Relaxed structures: Fm-3m RbF(100) on Fm-3m Na2S(111)

6 cells of RbF(100) on 5 of Na2S(111), with [01-1] along [1-21]; the film is strained by +0.4% and −3.4% in the plane and +0.9% along its normal. The learned potential PET-MAD placed the film on the substrate, for up to three pairs of terminations. DFT then relaxed up to 6 Å on each side of the interface, with the rest of the substrate held and the rest of the film rigid, and the same atoms of each slab alone.

The interface (42 F, 50 Na, 42 Rb and 25 S atoms), relaxed in r2SCAN+rVV10:
159
Lattice="0 7.9313 0 -11.4478 -3.9656 0 0 0 50.4" pbc="T T F"
Na -9.153 -2.644 7.196
Na -11.443 1.322 7.196
Na -6.863 1.322 7.196
Na -2.284 1.322 7.196
Na -4.574 5.288 7.196
S -11.44 -1.32 8.049
S -6.861 -1.32 8.049
S -9.15 2.645 8.049
S -4.571 2.645 8.049
S -2.282 6.611 8.049
Na -11.437 -3.96 9.026
Na -9.147 0.006 9.026
Na -4.568 0.006 9.026
Na -6.858 3.972 9.026
Na -2.278 3.972 9.026
Na -6.875 -1.325 10.878
Na -9.164 2.64 10.878
Na -4.585 2.64 10.878
Na -0.006 2.64 10.878
Na -2.296 6.606 10.878
S -9.158 0 11.81
S -4.579 0 11.81
S 0 0 11.81
S -6.869 3.966 11.81
S -2.29 3.966 11.81
Na -9.158 -2.644 12.745
Na -6.869 1.322 12.745
Na -2.29 1.322 12.745
Na -4.579 5.287 12.745
Na 0 5.287 12.745
Na -9.158 0 14.614
Na -4.579 0 14.614
Na 0 0 14.614
Na -6.869 3.966 14.614
Na -2.29 3.966 14.614
S -9.158 -2.644 15.549
S -6.869 1.322 15.549
S -2.29 1.322 15.549
S -4.579 5.287 15.549
S 0 5.287 15.549
Na -6.869 -1.322 16.483
Na -9.158 2.644 16.483
Na -4.579 2.644 16.483
Na 0 2.644 16.483
Na -2.29 6.609 16.483
Na -9.158 -2.644 18.353
Na -6.869 1.322 18.353
Na -2.29 1.322 18.353
Na -4.579 5.287 18.353
Na 0 5.287 18.353
S -6.863 -1.315 19.287
S -9.153 2.645 19.267
S -4.578 2.636 19.292
S -0.004 2.645 19.267
S -2.293 6.615 19.287
Na -9.162 -0.001 20.213
Na -11.442 3.965 20.214
Na -6.851 3.969 20.23
Na -2.304 3.968 20.23
Na -4.577 0.008 20.263
Na -11.428 -1.316 22.049
Na -9.172 2.652 22.047
Na -6.845 -1.273 22.084
Na -4.577 2.598 22.15
Na -2.305 6.657 22.084
S -9.223 0.003 23.016
S -11.378 3.967 23.018
S -6.843 3.973 23.015
S -2.307 3.972 23.014
S -4.575 0.014 23.146
Na -8.987 -2.588 23.958
Na -7.137 1.427 24.016
Na -2.026 1.425 24.011
Na -4.571 5.301 23.959
Na -0.158 5.339 23.957
F -8.449 -2.47 26.204
F -8.207 1.512 26.204
F -0.898 1.513 26.212
F -4.554 5.433 26.23
F -0.658 5.46 26.205
Rb -10.242 -0.478 26.277
Rb -6.384 -0.526 26.284
Rb -2.713 -0.531 26.288
Rb -10.31 3.485 26.27
Rb -6.442 3.527 26.39
Rb -2.659 3.531 26.393
F -4.545 1.537 26.551
Rb -8.385 -2.461 29.102
F -10.272 -0.479 29.074
F -6.464 -0.508 29.083
F -2.633 -0.51 29.084
Rb -8.342 1.5 29.07
Rb -0.755 1.5 29.067
F -10.273 3.485 29.07
Rb -4.55 5.464 29.134
Rb -0.713 5.471 29.106
Rb -4.548 1.5 29.194
F -6.473 3.511 29.154
F -2.625 3.512 29.157
F -8.354 -2.466 31.925
Rb -10.262 -0.483 31.925
Rb -6.446 -0.483 31.925
Rb -2.63 -0.483 31.925
F -8.354 1.5 31.925
F -4.538 1.5 31.925
F -0.723 1.5 31.925
Rb -10.262 3.483 31.925
Rb -6.446 3.483 31.925
Rb -2.63 3.483 31.925
F -4.538 5.465 31.925
F -0.723 5.465 31.925
Rb -8.354 -2.466 34.744
F -10.262 -0.483 34.744
F -6.446 -0.483 34.744
F -2.63 -0.483 34.744
Rb -8.354 1.5 34.744
Rb -4.538 1.5 34.744
Rb -0.723 1.5 34.744
F -10.262 3.483 34.744
F -6.446 3.483 34.744
F -2.63 3.483 34.744
Rb -4.538 5.465 34.744
Rb -0.723 5.465 34.744
F -8.354 -2.466 37.563
Rb -10.262 -0.483 37.563
Rb -6.446 -0.483 37.563
Rb -2.63 -0.483 37.563
F -8.354 1.5 37.563
F -4.538 1.5 37.563
F -0.723 1.5 37.563
Rb -10.262 3.483 37.563
Rb -6.446 3.483 37.563
Rb -2.63 3.483 37.563
F -4.538 5.465 37.563
F -0.723 5.465 37.563
Rb -8.346 -2.458 40.377
F -10.258 -0.476 40.411
F -6.442 -0.476 40.411
F -2.626 -0.476 40.411
Rb -8.346 1.507 40.377
Rb -4.53 1.507 40.377
Rb -0.714 1.507 40.377
F -10.258 3.489 40.411
F -6.442 3.489 40.411
F -2.626 3.489 40.411
Rb -4.53 5.473 40.377
Rb -0.714 5.473 40.377
F -8.355 -2.466 43.147
F -8.355 1.5 43.147
F -4.539 1.5 43.147
F -0.723 1.5 43.147
F -4.539 5.466 43.147
F -0.723 5.466 43.147
Rb -10.262 -0.482 43.207
Rb -6.447 -0.482 43.207
Rb -2.631 -0.482 43.207
Rb -10.262 3.484 43.207
Rb -6.447 3.484 43.207
Rb -2.631 3.484 43.207

The strained slab of Fm-3m RbF(100) alone (42 F and 42 Rb atoms), relaxed in r2SCAN+rVV10:
84
Lattice="0 7.9313 0 -11.4478 -3.9656 0 0 0 30.24" pbc="T T F"
F -8.341 -2.466 6.717
Rb -10.248 -0.482 6.657
Rb -6.432 -0.482 6.657
Rb -2.616 -0.482 6.657
F -8.341 1.5 6.717
F -4.525 1.5 6.717
F -0.709 1.5 6.717
Rb -10.248 3.483 6.657
Rb -6.432 3.483 6.657
Rb -2.616 3.483 6.657
F -4.525 5.466 6.717
F -0.709 5.466 6.717
Rb -8.34 -2.466 9.489
F -10.249 -0.482 9.458
F -6.433 -0.482 9.458
F -2.617 -0.482 9.458
Rb -8.34 1.5 9.489
Rb -4.524 1.5 9.489
Rb -0.708 1.5 9.489
F -10.249 3.484 9.458
F -6.433 3.484 9.458
F -2.617 3.484 9.458
Rb -4.524 5.466 9.489
Rb -0.708 5.466 9.489
F -8.34 -2.466 12.302
Rb -10.248 -0.484 12.302
Rb -6.432 -0.484 12.302
Rb -2.616 -0.484 12.302
F -8.34 1.499 12.302
F -4.524 1.499 12.302
F -0.708 1.499 12.302
Rb -10.248 3.482 12.302
Rb -6.432 3.482 12.302
Rb -2.616 3.482 12.302
F -4.524 5.465 12.302
F -0.708 5.465 12.302
Rb -8.34 -2.466 15.121
F -10.248 -0.484 15.121
F -6.432 -0.484 15.121
F -2.616 -0.484 15.121
Rb -8.34 1.499 15.121
Rb -4.524 1.499 15.121
Rb -0.708 1.499 15.121
F -10.248 3.482 15.121
F -6.432 3.482 15.121
F -2.616 3.482 15.121
Rb -4.524 5.465 15.121
Rb -0.708 5.465 15.121
F -8.34 -2.466 17.94
Rb -10.248 -0.484 17.94
Rb -6.432 -0.484 17.94
Rb -2.616 -0.484 17.94
F -8.34 1.499 17.94
F -4.524 1.499 17.94
F -0.708 1.499 17.94
Rb -10.248 3.482 17.94
Rb -6.432 3.482 17.94
Rb -2.616 3.482 17.94
F -4.524 5.465 17.94
F -0.708 5.465 17.94
Rb -8.331 -2.459 20.754
F -10.243 -0.477 20.788
F -6.427 -0.477 20.788
F -2.611 -0.477 20.788
Rb -8.331 1.507 20.754
Rb -4.515 1.507 20.754
Rb -0.699 1.507 20.754
F -10.243 3.489 20.788
F -6.427 3.489 20.788
F -2.611 3.489 20.788
Rb -4.515 5.473 20.754
Rb -0.699 5.473 20.754
F -8.34 -2.466 23.524
F -8.34 1.5 23.524
F -4.524 1.5 23.524
F -0.708 1.5 23.524
F -4.524 5.465 23.524
F -0.708 5.465 23.524
Rb -10.248 -0.482 23.584
Rb -6.432 -0.482 23.584
Rb -2.616 -0.482 23.584
Rb -10.248 3.483 23.584
Rb -6.432 3.483 23.584
Rb -2.616 3.483 23.584
